Relaxed point defects in VW2Ga2B4 (Immm)

Each is one defect in a periodic cell, named by the atoms that it adds and removes. Nearby atoms may have rearranged, and its site needn't be the most stable one. Unless it was free, the lattice is the bulk crystal's, which may come from another functional.

One Ga vacancy (B40Ga19V10W20), relaxed in r2SCAN:
89
Lattice="-3.1488 0 -9.2725 -4.7235 -9.5671 1.5455 -18.894 -19.1343 6.1822" pbc="T T T"
Ga -6.454 -5.385 -7.571
W -11.025 -12.081 -6.173
B -12.6 -10.434 -6.171
B -9.458 -10.446 -6.184
B -9.472 -8.733 -6.182
W -7.872 -7.146 -6.181
Ga -4.751 -4.087 -6.187
Ga -6.446 -5.386 -4.796
W -15.749 -16.617 -4.634
Ga -15.717 -13.654 -4.631
B -12.596 -11.407 -4.636
B -9.441 -11.314 -4.633
V -11.027 -9.581 -4.634
V -7.859 -9.582 -4.629
B -9.455 -7.832 -4.636
B -6.285 -7.828 -4.636
W -3.147 -2.544 -4.635
Ga -14.014 -14.953 -3.246
B -20.474 -20.881 -3.093
V -18.889 -19.148 -3.092
B -17.319 -17.39 -3.09
Ga -17.319 -15.025 -3.09
W -14.166 -12.081 -3.099
W -11.017 -12.076 -3.097
B -9.445 -10.432 -3.088
B -9.442 -8.705 -3.089
B -6.292 -8.708 -3.09
W -7.867 -7.044 -3.105
Ga -4.754 -4.128 -3.122
B -17.315 -20.001 -1.555
W -15.73 -16.589 -1.563
Ga -12.585 -13.65 -1.587
B -25.184 -26.966 -1.545
W -22.043 -21.676 -1.545
B -20.457 -20.013 -1.542
B -20.443 -18.3 -1.545
B -17.31 -18.271 -1.548
B -12.593 -11.307 -1.548
B -9.449 -11.313 -1.546
V -7.876 -9.568 -1.548
B -6.298 -7.816 -1.545
Ga -6.298 -5.461 -1.545
W -3.155 -2.544 -1.543
W -23.613 -26.184 -0.002
Ga -20.434 -23.262 -0.031
B -20.457 -20.891 0.002
V -18.884 -19.139 0.004
V -15.739 -19.126 0.005
B -17.311 -17.384 -0.005
B -14.162 -17.378 0
Ga -14.146 -15.023 -0.019
W -11.022 -12.104 0
B -9.448 -10.427 -0.001
B -6.306 -10.437 0
B -9.445 -8.694 0.001
B -6.304 -8.708 0
W -4.729 -7.044 0.015
B -1.586 -1.757 -0.001
V -0.013 -0.015 -0.006
Ga -22.054 -24.59 1.525
W -18.888 -21.678 1.544
B -20.46 -20.005 1.546
B -17.318 -19.995 1.548
B -17.321 -18.261 1.545
W -15.745 -16.586 1.546
B -9.45 -11.307 1.549
V -7.883 -9.572 1.542
B -6.311 -7.828 1.546
W -12.587 -16.586 1.564
Ga -12.565 -13.695 1.577
Ga -9.458 -13.65 1.587
W -23.626 -26.154 3.074
Ga -20.469 -23.256 3.091
B -20.469 -20.891 3.091
B -17.318 -20.88 3.093
V -18.89 -19.135 3.094
V -15.75 -19.126 3.086
B -17.328 -17.378 3.092
B -14.179 -17.384 3.097
Ga -14.16 -15.023 3.113
W -11.026 -12.076 3.097
Ga -10.874 -14.953 3.251
W -18.896 -21.678 4.636
B -17.322 -19.999 4.635
B -17.325 -18.272 4.635
B -14.18 -18.271 4.64
Ga -22.068 -24.59 4.657
W -15.76 -16.589 4.654
Ga -20.503 -23.262 6.214
